Relaxed structures from a DFT study of Al(N(CH3)2)(CH3)2 adsorbed on Mo(110)

They can include metastable forms and reference structures, such as a clean host or a free molecule. Learned potentials proposed many of the starting structures, and made any amorphous part.

A slab (AlC4H12Mo64N), relaxed in rev-vdW-DF2 with the first 32 atoms held:
82
Lattice="10.9074 0 0 -3.6358 10.2836 0 0 0 25" pbc="T T F"
Mo 0 0 6
Mo 2.727 0 6
Mo 5.454 0 6
Mo 8.181 0 6
Mo -0.909 2.571 6
Mo 1.818 2.571 6
Mo 4.545 2.571 6
Mo 7.272 2.571 6
Mo -1.818 5.142 6
Mo 0.909 5.142 6
Mo 3.636 5.142 6
Mo 6.363 5.142 6
Mo -2.727 7.713 6
Mo 0 7.713 6
Mo 2.727 7.713 6
Mo 5.454 7.713 6
Mo 0.909 1.285 8.226
Mo 3.636 1.285 8.226
Mo 6.363 1.285 8.226
Mo 9.089 1.285 8.226
Mo 0 3.856 8.226
Mo 2.727 3.856 8.226
Mo 5.454 3.856 8.226
Mo 8.181 3.856 8.226
Mo -0.909 6.427 8.226
Mo 1.818 6.427 8.226
Mo 4.545 6.427 8.226
Mo 7.272 6.427 8.226
Mo -1.818 8.998 8.226
Mo 0.909 8.998 8.226
Mo 3.636 8.998 8.226
Mo 6.363 8.998 8.226
Mo 2.715 0.006 10.468
Mo 5.438 0.012 10.468
Mo 8.176 0.001 10.455
Mo 10.905 -0.001 10.458
Mo -0.898 2.566 10.466
Mo 1.834 2.56 10.483
Mo 4.535 2.58 10.468
Mo 7.274 2.571 10.454
Mo -1.817 5.142 10.459
Mo 0.917 5.134 10.466
Mo 3.636 5.145 10.458
Mo 6.366 5.141 10.463
Mo -2.724 7.711 10.463
Mo 0.001 7.711 10.454
Mo 2.725 7.717 10.455
Mo 5.454 7.713 10.47
Mo 6.4 1.286 12.594
Mo 9.055 1.285 12.582
Mo -0.016 3.868 12.574
Mo 5.481 3.881 12.572
Mo 8.185 3.867 12.604
Mo -0.917 6.421 12.605
Mo 4.552 6.445 12.589
Mo 7.286 6.418 12.608
Mo 1.806 6.462 12.582
Mo -1.83 8.966 12.573
Mo 0.921 8.965 12.594
Mo 3.643 8.994 12.6
Mo 6.35 8.987 12.59
Mo 0.874 1.25 12.689
Mo 3.682 1.254 12.696
Mo 2.749 3.904 12.688
H -0.098 0.8 14.685
H 2.85 4.974 14.673
Al 2.286 2.243 14.809
N 3.864 1.135 14.973
H 5.99 1.176 15.18
H 5.19 2.783 15.213
H 0.906 9.404 15.188
H -0.874 9.618 15.233
C 0.614 1.314 15.388
C 2.598 4.134 15.379
C 5.086 1.733 15.525
C 0.081 10.072 15.535
H -0.008 2.066 15.899
H 1.68 4.473 15.886
H 0.887 0.515 16.098
H 3.44 4.146 16.09
H 5.086 1.69 16.633
H 0.131 10.093 16.642

A slab (AlC4H12Mo64N), relaxed in rev-vdW-DF2 with the first 32 atoms held:
82
Lattice="10.9074 0 0 -3.6358 10.2836 0 0 0 25" pbc="T T F"
Mo 0 0 6
Mo 2.727 0 6
Mo 5.454 0 6
Mo 8.181 0 6
Mo -0.909 2.571 6
Mo 1.818 2.571 6
Mo 4.545 2.571 6
Mo 7.272 2.571 6
Mo -1.818 5.142 6
Mo 0.909 5.142 6
Mo 3.636 5.142 6
Mo 6.363 5.142 6
Mo -2.727 7.713 6
Mo 0 7.713 6
Mo 2.727 7.713 6
Mo 5.454 7.713 6
Mo 0.909 1.285 8.226
Mo 3.636 1.285 8.226
Mo 6.363 1.285 8.226
Mo 9.089 1.285 8.226
Mo 0 3.856 8.226
Mo 2.727 3.856 8.226
Mo 5.454 3.856 8.226
Mo 8.181 3.856 8.226
Mo -0.909 6.427 8.226
Mo 1.818 6.427 8.226
Mo 4.545 6.427 8.226
Mo 7.272 6.427 8.226
Mo -1.818 8.998 8.226
Mo 0.909 8.998 8.226
Mo 3.636 8.998 8.226
Mo 6.363 8.998 8.226
Mo 7.259 10.275 10.446
Mo 2.72 0 10.463
Mo 5.441 0.01 10.466
Mo 8.18 0.001 10.454
Mo -0.91 2.573 10.459
Mo 1.829 2.551 10.462
Mo 4.52 2.585 10.489
Mo 7.267 2.572 10.463
Mo -1.817 5.142 10.461
Mo 0.929 5.126 10.473
Mo 3.637 5.145 10.456
Mo 6.364 5.14 10.465
Mo -2.726 7.714 10.467
Mo 0.001 7.71 10.457
Mo 2.727 7.715 10.452
Mo 5.453 7.709 10.463
Mo 0.884 1.271 12.592
Mo 6.399 1.284 12.576
Mo 9.098 1.293 12.603
Mo 0 3.852 12.585
Mo 5.48 3.871 12.593
Mo 8.185 3.867 12.604
Mo -0.921 6.428 12.6
Mo 7.283 6.431 12.608
Mo 1.821 6.45 12.594
Mo 4.556 6.461 12.573
Mo -1.822 8.979 12.597
Mo 0.922 8.96 12.572
Mo 3.643 9.009 12.601
Mo 6.364 9.015 12.597
Mo 3.622 1.264 12.716
Mo 2.726 3.905 12.751
H 4.677 0.544 14.492
Al 2.239 2.147 14.934
H 4.933 3.671 15.028
N 2.825 4.009 14.984
C 3.918 1.008 15.193
H 4.429 5.37 15.327
H 2.049 5.968 15.348
H 0.831 4.659 15.366
C 4.163 4.31 15.507
C 1.864 4.912 15.644
H 3.51 0.143 15.741
H 4.554 1.603 15.87
H 0.574 0.673 16.249
H -0.041 2.337 16.193
C 0.871 1.732 16.302
H 4.221 4.125 16.599
H 1.962 4.847 16.745
H 1.291 1.918 17.306

A slab (AlC4H12Mo64N), relaxed in rev-vdW-DF2 with the first 32 atoms held:
82
Lattice="10.9074 0 0 -3.6358 10.2836 0 0 0 25" pbc="T T F"
Mo 0 0 6
Mo 2.727 0 6
Mo 5.454 0 6
Mo 8.181 0 6
Mo -0.909 2.571 6
Mo 1.818 2.571 6
Mo 4.545 2.571 6
Mo 7.272 2.571 6
Mo -1.818 5.142 6
Mo 0.909 5.142 6
Mo 3.636 5.142 6
Mo 6.363 5.142 6
Mo -2.727 7.713 6
Mo 0 7.713 6
Mo 2.727 7.713 6
Mo 5.454 7.713 6
Mo 0.909 1.285 8.226
Mo 3.636 1.285 8.226
Mo 6.363 1.285 8.226
Mo 9.089 1.285 8.226
Mo 0 3.856 8.226
Mo 2.727 3.856 8.226
Mo 5.454 3.856 8.226
Mo 8.181 3.856 8.226
Mo -0.909 6.427 8.226
Mo 1.818 6.427 8.226
Mo 4.545 6.427 8.226
Mo 7.272 6.427 8.226
Mo -1.818 8.998 8.226
Mo 0.909 8.998 8.226
Mo 3.636 8.998 8.226
Mo 6.363 8.998 8.226
Mo 9.998 2.559 10.445
Mo 2.724 0.001 10.461
Mo 5.452 0.005 10.463
Mo 1.818 2.571 10.46
Mo 4.543 2.573 10.465
Mo 7.27 2.572 10.465
Mo 6.358 5.143 10.457
Mo 9.089 5.135 10.455
Mo 0.894 5.152 10.471
Mo 3.62 5.152 10.473
Mo -2.709 7.701 10.476
Mo 0.014 7.703 10.473
Mo 2.728 7.715 10.455
Mo 5.46 7.713 10.454
Mo -3.633 10.28 10.458
Mo 4.542 10.278 10.465
Mo 0.913 1.29 12.604
Mo 3.637 1.299 12.602
Mo 6.358 1.296 12.607
Mo 9.105 1.285 12.596
Mo -0.014 3.827 12.592
Mo 2.723 3.847 12.59
Mo 5.451 3.843 12.607
Mo 8.165 3.844 12.58
Mo 4.574 6.427 12.58
Mo 7.237 6.426 12.59
Mo -1.834 9.036 12.595
Mo 0.932 9.029 12.568
Mo 3.652 9.011 12.584
Mo 6.354 9.01 12.603
Mo -0.927 6.421 12.715
Mo 1.828 6.456 12.735
H 2.844 7.052 14.63
Al 0.422 5.404 14.916
N -1.13 6.622 14.933
H -0.033 8.434 15.146
H -1.819 8.643 15.08
H 7.649 6.557 15.151
H 8.483 4.966 15.262
C 2.108 6.489 15.265
C 8.565 6.033 15.518
C -0.99 7.985 15.452
H 2.723 5.754 15.808
H 1.76 7.261 15.973
H -0.631 3.291 16.069
H 1.132 3.331 16.273
C 0.226 3.955 16.255
H 8.569 6.129 16.622
H -1.056 8.007 16.558
H 0.1 4.403 17.258

A slab (AlC4H12Mo64N), relaxed in rev-vdW-DF2 with the first 32 atoms held:
82
Lattice="10.9074 0 0 -3.6358 10.2836 0 0 0 25" pbc="T T F"
Mo 0 0 6
Mo 2.727 0 6
Mo 5.454 0 6
Mo 8.181 0 6
Mo -0.909 2.571 6
Mo 1.818 2.571 6
Mo 4.545 2.571 6
Mo 7.272 2.571 6
Mo -1.818 5.142 6
Mo 0.909 5.142 6
Mo 3.636 5.142 6
Mo 6.363 5.142 6
Mo -2.727 7.713 6
Mo 0 7.713 6
Mo 2.727 7.713 6
Mo 5.454 7.713 6
Mo 0.909 1.285 8.226
Mo 3.636 1.285 8.226
Mo 6.363 1.285 8.226
Mo 9.089 1.285 8.226
Mo 0 3.856 8.226
Mo 2.727 3.856 8.226
Mo 5.454 3.856 8.226
Mo 8.181 3.856 8.226
Mo -0.909 6.427 8.226
Mo 1.818 6.427 8.226
Mo 4.545 6.427 8.226
Mo 7.272 6.427 8.226
Mo -1.818 8.998 8.226
Mo 0.909 8.998 8.226
Mo 3.636 8.998 8.226
Mo 6.363 8.998 8.226
Mo 2.722 0.006 10.466
Mo 5.455 -0.001 10.454
Mo 8.181 0.003 10.463
Mo -0.897 2.561 10.475
Mo 1.798 2.575 10.477
Mo 4.525 2.583 10.471
Mo 7.271 2.57 10.455
Mo -1.81 5.136 10.455
Mo 0.928 5.127 10.482
Mo 3.639 5.144 10.454
Mo 6.362 5.142 10.453
Mo -2.727 7.711 10.453
Mo 0.003 7.71 10.456
Mo 2.724 7.71 10.464
Mo 5.453 7.717 10.469
Mo 7.27 10.278 10.46
Mo 3.658 1.276 12.566
Mo 6.373 1.276 12.598
Mo 9.066 1.268 12.592
Mo 5.476 3.869 12.59
Mo 8.139 3.856 12.574
Mo 1.829 6.449 12.587
Mo 4.564 6.443 12.585
Mo 7.278 6.429 12.598
Mo -0.922 6.458 12.579
Mo -1.806 8.967 12.583
Mo 0.921 8.999 12.604
Mo 3.624 9.008 12.608
Mo 6.354 8.989 12.592
Mo 0.898 1.236 12.687
Mo -0.041 3.88 12.669
Mo 2.779 3.869 12.742
H -1.01 4.582 14.556
H 0.953 0.14 14.688
Al 1.208 2.898 14.834
N 2.867 3.834 15.036
H 1.993 5.77 15.217
H 4.01 2.051 15.283
C -0.361 4.05 15.316
C 1.128 0.987 15.408
H 4.953 3.556 15.409
H 3.766 5.722 15.443
C 2.824 5.177 15.638
C 3.976 3.088 15.652
H 2.057 0.707 15.928
H -1.076 3.404 15.851
H -0.034 4.871 15.974
H 0.274 0.908 16.101
H 2.679 5.115 16.735
H 3.872 3.07 16.755

A slab (AlC4H12Mo64N), relaxed in rev-vdW-DF2 with the first 32 atoms held:
82
Lattice="10.9074 0 0 -3.6358 10.2836 0 0 0 25" pbc="T T F"
Mo 0 0 6
Mo 2.727 0 6
Mo 5.454 0 6
Mo 8.181 0 6
Mo -0.909 2.571 6
Mo 1.818 2.571 6
Mo 4.545 2.571 6
Mo 7.272 2.571 6
Mo -1.818 5.142 6
Mo 0.909 5.142 6
Mo 3.636 5.142 6
Mo 6.363 5.142 6
Mo -2.727 7.713 6
Mo 0 7.713 6
Mo 2.727 7.713 6
Mo 5.454 7.713 6
Mo 0.909 1.285 8.226
Mo 3.636 1.285 8.226
Mo 6.363 1.285 8.226
Mo 9.089 1.285 8.226
Mo 0 3.856 8.226
Mo 2.727 3.856 8.226
Mo 5.454 3.856 8.226
Mo 8.181 3.856 8.226
Mo -0.909 6.427 8.226
Mo 1.818 6.427 8.226
Mo 4.545 6.427 8.226
Mo 7.272 6.427 8.226
Mo -1.818 8.998 8.226
Mo 0.909 8.998 8.226
Mo 3.636 8.998 8.226
Mo 6.363 8.998 8.226
Mo 4.55 2.577 10.44
Mo 9.99 2.565 10.445
Mo 6.371 5.157 10.436
Mo 2.727 7.731 10.442
Mo 2.725 0.002 10.457
Mo 5.438 0.008 10.473
Mo 8.175 0.002 10.464
Mo 10.903 0.002 10.462
Mo 1.828 2.568 10.484
Mo 7.28 2.568 10.462
Mo -1.813 5.136 10.466
Mo 0.916 5.134 10.472
Mo 3.626 5.147 10.476
Mo -2.725 7.717 10.455
Mo 0.009 7.71 10.469
Mo 5.449 7.713 10.462
Mo 0.881 1.267 12.592
Mo 6.375 1.323 12.607
Mo 9.098 1.298 12.606
Mo 0.017 3.892 12.638
Mo 5.464 3.87 12.598
Mo 8.216 3.852 12.61
Mo 1.787 6.403 12.634
Mo 4.542 6.43 12.598
Mo 7.257 6.411 12.601
Mo -0.989 6.471 12.597
Mo 0.922 8.937 12.602
Mo -1.847 8.974 12.581
Mo 3.636 9.003 12.599
Mo 6.35 8.995 12.596
Mo 3.598 1.243 12.739
Mo 2.791 3.824 12.664
C 1.493 4.752 14.346
H 0.513 4.351 14.74
H 1.523 5.822 14.716
Al 4.728 2.64 14.831
N 3.65 1.018 14.967
H 2.277 4.239 14.953
H 0.266 9.19 15.199
H 1.787 10.147 15.204
H 1.762 1.961 15.25
H 1.756 0.192 15.489
C 0.734 10.149 15.529
C 2.346 1.115 15.646
C 5.075 3.357 16.638
H 5.708 4.254 16.593
H 0.705 10.162 16.635
H 2.479 1.259 16.736
H 4.134 3.625 17.147
H 5.588 2.605 17.26
